Relaxed structures from a DFT study of the reaction O-H* + O-SiCl3* → (O)2SiCl2* + HCl (later ligand exchange; following O-H* + SiCl4 → O-SiCl3* + HCl; the grafted Si is bonded to one O of the surface) on amorphous InGaZnO4 with 6.9 OH per nm²

They can include metastable forms and reference structures, such as a clean host or a free molecule. Learned potentials proposed many of the starting structures, and made any amorphous part.

A slab (Cl3Ga12H13In12O55SiZn12), relaxed in r2SCAN+rVV10 with the first 49 atoms held:
108
Lattice="10.829 0 0 0.3179 10.7511 0 0 0 27.5" pbc="T T F"
H 6.159 1.301 6.038
H 9.985 6.903 6
O 6.706 1.677 6.732
H 1.831 8.44 6.737
O 10.09 6.826 6.95
O 8.868 9.608 7.05
H 6.772 5.285 7.134
O 2.513 8.651 7.381
H 3.297 10.146 7.561
Zn 3.717 7.121 7.902
Zn 6.086 3.032 8.03
O 6.423 4.947 7.963
O 2.601 5.678 8.016
In 7.698 0.346 8.124
Zn 0.766 6.134 8.088
Ga 9.493 8.29 8.071
O 3.888 10.652 8.162
O 5.386 7.717 8.442
O 4.489 2.702 9.114
O 0.259 7.92 9.051
O 1.716 3.176 9.243
Zn 1.709 9.127 9.236
Ga 4.83 9.322 9.173
O 7.258 2.042 9.269
In 2.622 1.39 9.402
H 9.552 5.044 9.396
O 10.501 5.272 9.447
O 6.345 10.305 9.376
O 8.415 7.617 9.45
In 3.377 4.463 9.578
In 6.727 6.307 9.645
O 9.246 10.389 9.787
O 0.994 0.127 9.881
O 3.435 8.629 10.243
In 5.629 1.426 10.6
O 8.09 4.944 10.619
O 4.987 5.459 10.582
Ga 10.218 0.599 10.681
O 9.913 2.411 10.734
Zn 8.079 2.971 10.749
In 10.23 7.105 10.838
In 7.68 9.351 10.783
In 0.573 3.853 10.89
O 3.678 0.929 11.12
O 2.184 5.177 11.183
Zn 4.381 7.154 11.381
O 6.287 7.765 11.385
O 6.467 2.804 11.964
Zn 2.419 8.977 11.968
O 0.557 8.508 11.888
O 6.58 0.074 11.969
O 1.543 2.36 12.113
O 10.398 5.537 12.208
Zn 5.669 4.57 12.293
Ga 8.682 4.971 12.438
O 9.972 0.342 12.525
O 8.757 8.317 12.475
Ga 2.903 1.192 12.869
O 3.31 7.318 12.907
Ga 7.1 7.526 13.059
Ga 10.278 9.341 13.104
O 8.911 3.294 13.202
O 7.182 5.707 13.212
In 2.317 5.422 13.28
O 3.059 10.104 13.323
In 10.762 2.18 13.447
In 6.567 1.278 13.587
O 4.269 4.599 13.667
O 4.469 1.648 13.874
O 6.014 8.441 14.209
Zn 4.1 8.618 14.159
O 1.642 1.335 14.448
O 0.981 4.065 14.523
Ga 4.75 3.232 14.771
O 1.334 6.595 14.815
O 10.799 9.601 14.853
O 7.506 0.008 14.975
O 6.621 2.945 15.009
Ga 8.42 3.378 15.016
Zn 1.883 10.295 15.191
H 1.858 7.287 15.273
O 9.755 2.13 15.451
O 9.137 4.977 15.516
Ga 7.026 9.215 15.532
Ga 0.228 5.364 15.742
O 2.911 8.693 15.737
Zn 9.248 0.328 15.764
O 8.328 7.968 15.773
In 1.513 2.56 16.093
O 3.635 3.15 16.273
Zn 10.275 8.449 16.336
Ga 8.527 6.342 16.628
H 3.369 8.809 16.578
H 3.771 3.841 16.931
O 5.835 9.484 16.906
O 1.421 0.674 16.998
O 10.356 6.672 16.978
O 0.977 4.28 17.177
O 10.034 10.108 17.393
H 0.65 0.423 17.528
O 7.24 5.722 17.698
H 0.516 4.338 18.018
H 9.399 10.058 18.115
Cl 6.494 1.287 18.21
H 6.86 6.414 18.247
Si 6.038 10.154 18.323
Cl 4.28 10.209 19.328
Cl 7.381 9.044 19.436

A slab (Cl3Ga12H13In12O55SiZn12), relaxed in r2SCAN+rVV10 with the first 49 atoms held:
108
Lattice="10.829 0 0 0.3179 10.7511 0 0 0 27.5" pbc="T T F"
H 6.159 1.301 6.038
H 9.985 6.903 6
O 6.706 1.677 6.732
H 1.831 8.44 6.737
O 10.09 6.826 6.95
O 8.868 9.608 7.05
H 6.772 5.285 7.134
O 2.513 8.651 7.381
H 3.297 10.146 7.561
Zn 3.717 7.121 7.902
Zn 6.086 3.032 8.03
O 6.423 4.947 7.963
O 2.601 5.678 8.016
In 7.698 0.346 8.124
Zn 0.766 6.134 8.088
Ga 9.493 8.29 8.071
O 3.888 10.652 8.162
O 5.386 7.717 8.442
O 4.489 2.702 9.114
O 0.259 7.92 9.051
O 1.716 3.176 9.243
Zn 1.709 9.127 9.236
Ga 4.83 9.322 9.173
O 7.258 2.042 9.269
In 2.622 1.39 9.402
H 9.552 5.044 9.396
O 10.501 5.272 9.447
O 6.345 10.305 9.376
O 8.415 7.617 9.45
In 3.377 4.463 9.578
In 6.727 6.307 9.645
O 9.246 10.389 9.787
O 0.994 0.127 9.881
O 3.435 8.629 10.243
In 5.629 1.426 10.6
O 8.09 4.944 10.619
O 4.987 5.459 10.582
Ga 10.218 0.599 10.681
O 9.913 2.411 10.734
Zn 8.079 2.971 10.749
In 10.23 7.105 10.838
In 7.68 9.351 10.783
In 0.573 3.853 10.89
O 3.678 0.929 11.12
O 2.184 5.177 11.183
Zn 4.381 7.154 11.381
O 6.287 7.765 11.385
O 6.467 2.804 11.964
Zn 2.419 8.977 11.968
O 0.557 8.508 11.888
O 6.582 0.074 11.969
O 1.543 2.36 12.113
O 10.398 5.537 12.208
Zn 5.669 4.57 12.293
Ga 8.681 4.971 12.438
O 9.97 0.342 12.525
O 8.756 8.317 12.475
Ga 2.902 1.192 12.868
O 3.31 7.318 12.908
Ga 7.099 7.526 13.059
Ga 10.278 9.34 13.103
O 8.91 3.294 13.202
O 7.182 5.707 13.213
In 2.317 5.422 13.28
O 3.058 10.104 13.324
In 10.761 2.181 13.446
In 6.565 1.277 13.588
O 4.269 4.599 13.666
O 4.467 1.649 13.873
O 6.014 8.443 14.207
Zn 4.099 8.616 14.161
O 1.64 1.335 14.447
O 0.979 4.065 14.521
Ga 4.748 3.232 14.771
O 1.334 6.594 14.814
O 10.798 9.601 14.852
O 7.498 0.011 14.985
O 6.62 2.946 15.008
Ga 8.419 3.377 15.016
Zn 1.883 10.295 15.189
H 1.855 7.288 15.27
O 9.755 2.129 15.45
O 9.136 4.977 15.515
Ga 7.023 9.214 15.535
Ga 0.227 5.364 15.74
O 2.906 8.69 15.736
Zn 9.248 0.328 15.761
O 8.326 7.968 15.773
In 1.508 2.561 16.092
O 3.631 3.154 16.271
Zn 10.273 8.45 16.336
Ga 8.526 6.341 16.627
H 3.358 8.799 16.58
H 3.769 3.841 16.932
O 5.825 9.465 16.906
O 1.422 0.674 16.998
O 10.355 6.672 16.976
O 0.975 4.28 17.176
O 10.031 10.109 17.392
H 0.653 0.422 17.53
O 7.24 5.719 17.698
H 0.509 4.336 18.015
H 9.392 10.055 18.111
Cl 6.348 1.304 18.23
H 6.852 6.413 18.239
Si 5.995 10.132 18.328
Cl 4.239 10.077 19.339
Cl 7.395 9.083 19.43

A slab (Cl3Ga12H13In12O55SiZn12), relaxed in r2SCAN+rVV10 with the first 49 atoms held:
108
Lattice="10.829 0 0 0.3179 10.7511 0 0 0 27.5" pbc="T T F"
H 6.159 1.301 6.038
H 9.985 6.903 6
O 6.706 1.677 6.732
H 1.831 8.44 6.737
O 10.09 6.826 6.95
O 8.868 9.608 7.05
H 6.772 5.285 7.134
O 2.513 8.651 7.381
H 3.297 10.146 7.561
Zn 3.717 7.121 7.902
Zn 6.086 3.032 8.03
O 6.423 4.947 7.963
O 2.601 5.678 8.016
In 7.698 0.346 8.124
Zn 0.766 6.134 8.088
Ga 9.493 8.29 8.071
O 3.888 10.652 8.162
O 5.386 7.717 8.442
O 4.489 2.702 9.114
O 0.259 7.92 9.051
O 1.716 3.176 9.243
Zn 1.709 9.127 9.236
Ga 4.83 9.322 9.173
O 7.258 2.042 9.269
In 2.622 1.39 9.402
H 9.552 5.044 9.396
O 10.501 5.272 9.447
O 6.345 10.305 9.376
O 8.415 7.617 9.45
In 3.377 4.463 9.578
In 6.727 6.307 9.645
O 9.246 10.389 9.787
O 0.994 0.127 9.881
O 3.435 8.629 10.243
In 5.629 1.426 10.6
O 8.09 4.944 10.619
O 4.987 5.459 10.582
Ga 10.218 0.599 10.681
O 9.913 2.411 10.734
Zn 8.079 2.971 10.749
In 10.23 7.105 10.838
In 7.68 9.351 10.783
In 0.573 3.853 10.89
O 3.678 0.929 11.12
O 2.184 5.177 11.183
Zn 4.381 7.154 11.381
O 6.287 7.765 11.385
O 6.467 2.804 11.964
Zn 2.419 8.977 11.968
O 0.571 8.502 11.878
O 6.584 0.079 11.965
O 1.54 2.361 12.123
O 10.401 5.539 12.217
Zn 5.676 4.579 12.286
Ga 8.677 4.98 12.435
O 8.779 8.321 12.416
O 9.963 0.347 12.52
Ga 2.887 1.194 12.861
O 3.286 7.318 12.901
Ga 7.137 7.551 13.106
Ga 10.276 9.342 13.06
O 8.906 3.296 13.18
O 7.18 5.717 13.21
In 2.291 5.439 13.279
O 3.034 10.112 13.329
In 10.748 2.181 13.439
In 6.51 1.241 13.6
O 4.254 4.617 13.651
O 4.427 1.66 13.887
Zn 4.094 8.608 14.143
O 5.988 8.522 14.156
O 1.607 1.334 14.465
O 0.97 4.077 14.527
Ga 4.737 3.257 14.755
O 1.293 6.608 14.847
O 10.812 9.626 14.813
O 7.439 0.013 15.031
O 6.59 2.922 15.004
Ga 8.386 3.327 14.983
Zn 1.917 10.286 15.18
H 1.857 7.26 15.316
O 8.34 7.855 15.285
O 9.731 2.099 15.418
O 9.106 4.899 15.527
Ga 7.032 9.163 15.545
Zn 9.245 0.306 15.686
O 2.931 8.686 15.746
Ga 0.175 5.342 15.753
In 1.539 2.593 16.079
Zn 10.242 8.333 16.074
O 3.642 3.212 16.279
Ga 8.402 6.362 16.417
H 3.449 8.771 16.556
H 3.753 3.96 16.877
O 10.216 6.67 16.919
O 1.351 0.703 16.962
O 6.013 8.965 17.034
O 0.936 4.278 17.192
O 9.567 9.866 17.267
O 6.945 6.083 17.398
H 6.472 6.926 17.481
H 6.324 9.481 17.785
H 1.482 0.486 17.889
H 0.423 4.268 18.005
Si 9.682 10.265 18.796
Cl 9.269 1.546 19.009
Cl 0.602 9.613 19.627
Cl 8.152 9.453 19.874

A slab (Cl3Ga12H13In12O55SiZn12), relaxed in r2SCAN+rVV10 with the first 49 atoms held:
108
Lattice="10.829 0 0 0.3179 10.7511 0 0 0 27.5" pbc="T T F"
H 6.159 1.301 6.038
H 9.985 6.903 6
O 6.706 1.677 6.732
H 1.832 8.44 6.737
O 10.09 6.826 6.95
O 8.868 9.608 7.05
H 6.772 5.285 7.134
O 2.513 8.651 7.381
H 3.297 10.146 7.561
Zn 3.717 7.121 7.902
Zn 6.086 3.032 8.03
O 6.423 4.947 7.963
O 2.601 5.678 8.016
In 7.698 0.346 8.124
Zn 0.766 6.134 8.088
Ga 9.493 8.29 8.071
O 3.888 10.652 8.162
O 5.386 7.717 8.442
O 4.489 2.702 9.114
O 0.259 7.92 9.051
O 1.716 3.176 9.243
Zn 1.709 9.127 9.236
Ga 4.83 9.322 9.173
O 7.258 2.042 9.269
In 2.622 1.39 9.402
H 9.552 5.044 9.396
O 10.501 5.272 9.447
O 8.415 7.617 9.45
O 6.345 10.305 9.376
In 3.377 4.463 9.578
In 6.727 6.307 9.645
O 9.246 10.39 9.787
O 0.994 0.127 9.881
O 3.435 8.628 10.243
In 5.629 1.426 10.6
O 8.09 4.944 10.619
O 4.987 5.459 10.582
Ga 10.218 0.599 10.681
O 9.913 2.411 10.734
Zn 8.079 2.971 10.749
In 10.23 7.105 10.838
In 7.68 9.351 10.783
In 0.573 3.853 10.89
O 3.678 0.929 11.12
O 2.184 5.177 11.183
Zn 4.381 7.154 11.381
O 6.286 7.765 11.385
O 6.467 2.804 11.964
Zn 2.419 8.978 11.968
O 0.557 8.51 11.886
O 6.593 0.08 11.968
O 1.539 2.361 12.116
O 10.398 5.539 12.209
Zn 5.667 4.566 12.292
Ga 8.677 4.981 12.433
O 9.962 0.344 12.525
O 8.758 8.312 12.479
Ga 2.895 1.189 12.867
O 3.313 7.319 12.908
Ga 7.092 7.535 13.063
Ga 10.276 9.34 13.097
O 8.908 3.311 13.209
O 7.182 5.713 13.218
In 2.314 5.428 13.276
O 3.056 10.105 13.319
In 10.752 2.182 13.444
In 6.549 1.263 13.6
O 4.25 4.579 13.645
O 4.461 1.646 13.866
O 6.022 8.451 14.204
Zn 4.105 8.621 14.167
O 1.617 1.323 14.447
O 0.964 4.063 14.525
Ga 4.726 3.23 14.771
O 1.344 6.594 14.816
O 10.774 9.603 14.852
O 7.448 0.009 15.032
O 6.605 2.948 15.027
Ga 8.407 3.384 15.014
Zn 1.885 10.287 15.198
H 1.873 7.282 15.278
O 9.735 2.13 15.45
O 9.116 4.98 15.562
Ga 6.914 9.236 15.626
Zn 9.218 0.324 15.734
Ga 0.243 5.365 15.745
O 2.895 8.688 15.731
O 8.245 8.001 15.924
In 1.485 2.546 16.095
O 3.609 3.066 16.26
Zn 10.257 8.479 16.346
Cl 4.933 6.102 16.491
H 3.439 8.816 16.521
Ga 8.574 6.366 16.663
O 5.606 9.491 16.855
O 1.405 0.667 17.012
H 3.786 3.701 16.965
O 10.387 6.696 16.97
O 0.967 4.275 17.176
H 5.561 10.4 17.164
O 10.013 10.14 17.398
H 0.623 0.415 17.525
H 0.54 4.354 18.034
O 7.499 5.799 18.005
H 9.364 10.088 18.105
Si 5.942 5.817 18.262
Cl 5.325 4.005 18.988
Cl 5.358 7.237 19.58

A slab (Cl2Ga12H12In12O55SiZn12), relaxed in r2SCAN+rVV10 with the first 49 atoms held:
106
Lattice="10.829 0 0 0.3179 10.7511 0 0 0 27.5" pbc="T T F"
H 6.159 1.301 6.038
H 9.985 6.903 6
O 6.706 1.677 6.732
H 1.832 8.44 6.737
O 10.09 6.826 6.95
O 8.868 9.608 7.05
H 6.772 5.285 7.134
O 2.513 8.651 7.381
H 3.297 10.146 7.561
Zn 3.717 7.121 7.902
Zn 6.086 3.032 8.03
O 6.423 4.947 7.963
O 2.601 5.678 8.016
In 7.698 0.346 8.124
Zn 0.766 6.134 8.088
Ga 9.493 8.29 8.071
O 3.888 10.652 8.162
O 5.386 7.717 8.442
O 4.489 2.702 9.114
O 0.259 7.92 9.051
O 1.716 3.176 9.243
Zn 1.709 9.127 9.236
Ga 4.83 9.322 9.173
O 7.258 2.042 9.269
In 2.622 1.39 9.402
H 9.552 5.044 9.396
O 10.501 5.272 9.447
O 8.415 7.617 9.45
O 6.345 10.305 9.376
In 3.377 4.463 9.578
In 6.727 6.307 9.645
O 9.246 10.39 9.787
O 0.994 0.127 9.881
O 3.435 8.628 10.243
In 5.629 1.426 10.6
O 8.09 4.944 10.619
O 4.987 5.459 10.582
Ga 10.218 0.599 10.681
O 9.913 2.411 10.734
Zn 8.079 2.971 10.749
In 10.23 7.105 10.838
In 7.68 9.351 10.783
In 0.573 3.853 10.89
O 3.678 0.929 11.12
O 2.184 5.177 11.183
Zn 4.381 7.154 11.381
O 6.286 7.765 11.385
O 6.467 2.804 11.964
Zn 2.419 8.978 11.968
O 0.565 8.505 11.881
O 6.586 0.075 11.98
O 1.53 2.357 12.12
O 10.404 5.541 12.212
Zn 5.68 4.574 12.284
Ga 8.681 4.984 12.43
O 8.766 8.324 12.426
O 9.959 0.345 12.519
Ga 2.886 1.195 12.86
O 3.292 7.32 12.898
Ga 7.123 7.546 13.091
Ga 10.274 9.338 13.074
O 8.919 3.309 13.185
O 7.188 5.716 13.22
In 2.304 5.432 13.272
O 3.034 10.116 13.323
In 10.751 2.169 13.457
In 6.499 1.232 13.618
O 4.261 4.617 13.645
O 4.429 1.664 13.886
O 5.969 8.479 14.18
Zn 4.065 8.614 14.156
O 1.641 1.355 14.464
O 0.975 4.055 14.538
Ga 4.731 3.26 14.757
O 1.301 6.592 14.798
O 10.778 9.646 14.82
O 6.592 2.935 14.998
Ga 8.389 3.336 14.978
O 7.331 0.009 15.138
H 1.833 7.301 15.229
Zn 1.853 10.327 15.192
O 8.383 7.874 15.325
O 9.691 2.071 15.412
O 9.126 4.89 15.569
Ga 7.018 9.108 15.562
Ga 0.227 5.343 15.747
O 2.815 8.695 15.689
Zn 9.156 0.297 15.76
In 1.566 2.584 16.104
Zn 10.311 8.418 16.209
O 3.653 3.224 16.285
Ga 8.519 6.391 16.421
H 3.194 8.632 16.572
H 3.735 4.013 16.838
O 10.307 6.684 16.921
O 1.397 0.702 17.009
O 6.162 8.758 17.138
O 0.988 4.297 17.186
O 9.888 9.992 17.342
Cl 4.197 6.48 17.512
H 0.653 0.487 17.586
O 7.147 6.259 17.568
Si 6.046 7.367 17.92
H 0.569 4.372 18.048
H 9.247 9.906 18.052
Cl 6.041 7.737 19.926

A slab (Cl2Ga12H12In12O55SiZn12), relaxed in r2SCAN+rVV10 with the first 49 atoms held:
106
Lattice="10.829 0 0 0.3179 10.7511 0 0 0 27.5" pbc="T T F"
H 6.159 1.301 6.038
H 9.985 6.903 6
O 6.706 1.677 6.732
H 1.832 8.44 6.737
O 10.09 6.826 6.95
O 8.868 9.608 7.05
H 6.772 5.285 7.134
O 2.513 8.651 7.381
H 3.297 10.146 7.561
Zn 3.717 7.121 7.902
Zn 6.086 3.032 8.03
O 6.423 4.947 7.963
O 2.601 5.678 8.016
In 7.698 0.346 8.124
Zn 0.766 6.134 8.088
Ga 9.493 8.29 8.071
O 3.888 10.652 8.162
O 5.386 7.717 8.442
O 4.489 2.702 9.114
O 0.259 7.92 9.051
O 1.716 3.176 9.243
Zn 1.709 9.127 9.236
Ga 4.83 9.322 9.173
O 7.258 2.042 9.269
In 2.622 1.39 9.402
H 9.552 5.044 9.396
O 10.501 5.272 9.447
O 8.415 7.617 9.45
O 6.345 10.305 9.376
In 3.377 4.463 9.578
In 6.727 6.307 9.645
O 9.246 10.39 9.787
O 0.994 0.127 9.881
O 3.435 8.628 10.243
In 5.629 1.426 10.6
O 8.09 4.944 10.619
O 4.987 5.459 10.582
Ga 10.218 0.599 10.681
O 9.913 2.411 10.734
Zn 8.079 2.971 10.749
In 10.23 7.105 10.838
In 7.68 9.351 10.783
In 0.573 3.853 10.89
O 3.678 0.929 11.12
O 2.184 5.177 11.183
Zn 4.381 7.154 11.381
O 6.286 7.765 11.385
O 6.467 2.804 11.964
Zn 2.419 8.978 11.968
O 0.565 8.506 11.88
O 6.586 0.075 11.98
O 1.531 2.357 12.119
O 10.403 5.541 12.212
Zn 5.679 4.573 12.284
Ga 8.681 4.984 12.43
O 8.766 8.324 12.427
O 9.96 0.345 12.519
Ga 2.887 1.195 12.86
O 3.292 7.319 12.897
Ga 7.123 7.546 13.089
Ga 10.274 9.339 13.074
O 8.918 3.309 13.185
O 7.188 5.716 13.22
In 2.304 5.431 13.272
O 3.036 10.115 13.323
In 10.752 2.171 13.457
In 6.501 1.233 13.618
O 4.262 4.616 13.646
O 4.43 1.662 13.886
O 5.971 8.478 14.181
Zn 4.066 8.612 14.156
O 1.642 1.355 14.462
O 0.974 4.054 14.536
Ga 4.731 3.258 14.757
O 1.302 6.59 14.798
O 10.778 9.646 14.82
O 6.592 2.935 14.999
Ga 8.39 3.336 14.98
O 7.333 0.009 15.138
H 1.832 7.301 15.227
Zn 1.853 10.327 15.191
O 8.387 7.876 15.332
O 9.692 2.072 15.413
O 9.126 4.891 15.57
Ga 7.019 9.108 15.563
Ga 0.227 5.343 15.745
O 2.814 8.693 15.688
Zn 9.159 0.296 15.756
In 1.564 2.58 16.104
Zn 10.313 8.419 16.212
O 3.651 3.219 16.285
Ga 8.522 6.392 16.426
H 3.191 8.629 16.571
H 3.733 4.009 16.838
O 10.31 6.684 16.922
O 1.396 0.698 17.008
O 6.16 8.756 17.137
O 0.989 4.296 17.183
O 9.897 9.996 17.342
Cl 4.201 6.469 17.492
H 0.646 0.481 17.577
O 7.151 6.261 17.575
Si 6.043 7.364 17.917
H 0.575 4.373 18.047
H 9.259 9.913 18.055
Cl 6.018 7.731 19.923

A slab (Cl2Ga12H12In12O55SiZn12), relaxed in r2SCAN+rVV10 with the first 49 atoms held:
106
Lattice="10.829 0 0 0.3179 10.7511 0 0 0 27.5" pbc="T T F"
H 6.159 1.301 6.038
H 9.985 6.903 6
O 6.706 1.677 6.732
H 1.832 8.44 6.737
O 10.09 6.826 6.95
O 8.868 9.608 7.05
H 6.772 5.285 7.134
O 2.513 8.651 7.381
H 3.297 10.146 7.561
Zn 3.717 7.121 7.902
Zn 6.086 3.032 8.03
O 6.423 4.947 7.963
O 2.601 5.678 8.016
In 7.698 0.346 8.124
Zn 0.766 6.134 8.088
Ga 9.493 8.29 8.071
O 3.888 10.652 8.162
O 5.386 7.717 8.442
O 4.489 2.702 9.114
O 0.259 7.92 9.051
O 1.716 3.176 9.243
Zn 1.709 9.127 9.236
Ga 4.83 9.322 9.173
O 7.258 2.042 9.269
In 2.622 1.39 9.402
H 9.552 5.044 9.396
O 10.501 5.272 9.447
O 8.415 7.617 9.45
O 6.345 10.305 9.376
In 3.377 4.463 9.578
In 6.727 6.307 9.645
O 9.246 10.39 9.787
O 0.994 0.127 9.881
O 3.435 8.628 10.243
In 5.629 1.426 10.6
O 8.09 4.944 10.619
O 4.987 5.459 10.582
Ga 10.218 0.599 10.681
O 9.913 2.411 10.734
Zn 8.079 2.971 10.749
In 10.23 7.105 10.838
In 7.68 9.351 10.783
In 0.573 3.853 10.89
O 3.678 0.929 11.12
O 2.184 5.177 11.183
Zn 4.381 7.154 11.381
O 6.286 7.765 11.385
O 6.467 2.804 11.964
Zn 2.419 8.978 11.968
O 0.564 8.508 11.879
O 6.594 0.079 11.978
O 1.531 2.357 12.117
O 10.401 5.541 12.211
Zn 5.673 4.569 12.288
Ga 8.677 4.986 12.43
O 8.763 8.322 12.433
O 9.956 0.348 12.519
Ga 2.89 1.192 12.861
O 3.299 7.317 12.903
Ga 7.116 7.543 13.085
Ga 10.271 9.34 13.071
O 8.919 3.32 13.203
O 7.183 5.715 13.22
In 2.307 5.427 13.272
O 3.041 10.111 13.324
In 10.75 2.176 13.453
In 6.509 1.234 13.619
O 4.248 4.586 13.637
O 4.438 1.649 13.883
O 5.985 8.493 14.177
Zn 4.073 8.605 14.168
O 1.638 1.353 14.455
O 0.967 4.054 14.541
Ga 4.725 3.243 14.764
O 1.308 6.591 14.797
O 10.778 9.646 14.815
O 6.593 2.933 15.004
Ga 8.392 3.347 14.998
O 7.349 0.011 15.138
H 1.842 7.291 15.235
Zn 1.854 10.325 15.177
O 9.702 2.08 15.422
O 8.398 7.869 15.381
O 9.123 4.89 15.63
Ga 7.035 9.111 15.564
O 2.817 8.707 15.7
Zn 9.171 0.3 15.755
Ga 0.24 5.342 15.757
In 1.537 2.564 16.107
Zn 10.332 8.423 16.214
O 3.638 3.155 16.284
Ga 8.56 6.403 16.5
H 3.2 8.693 16.583
Cl 4.519 6.26 16.696
H 3.733 3.928 16.856
O 10.359 6.691 16.939
O 1.378 0.681 17.007
O 6.15 8.759 17.13
O 0.997 4.285 17.192
O 9.921 10.005 17.345
H 0.614 0.452 17.551
O 7.28 6.363 17.763
Si 5.986 7.304 17.776
H 0.575 4.361 18.052
H 9.283 9.917 18.057
Cl 5.266 7.479 19.67
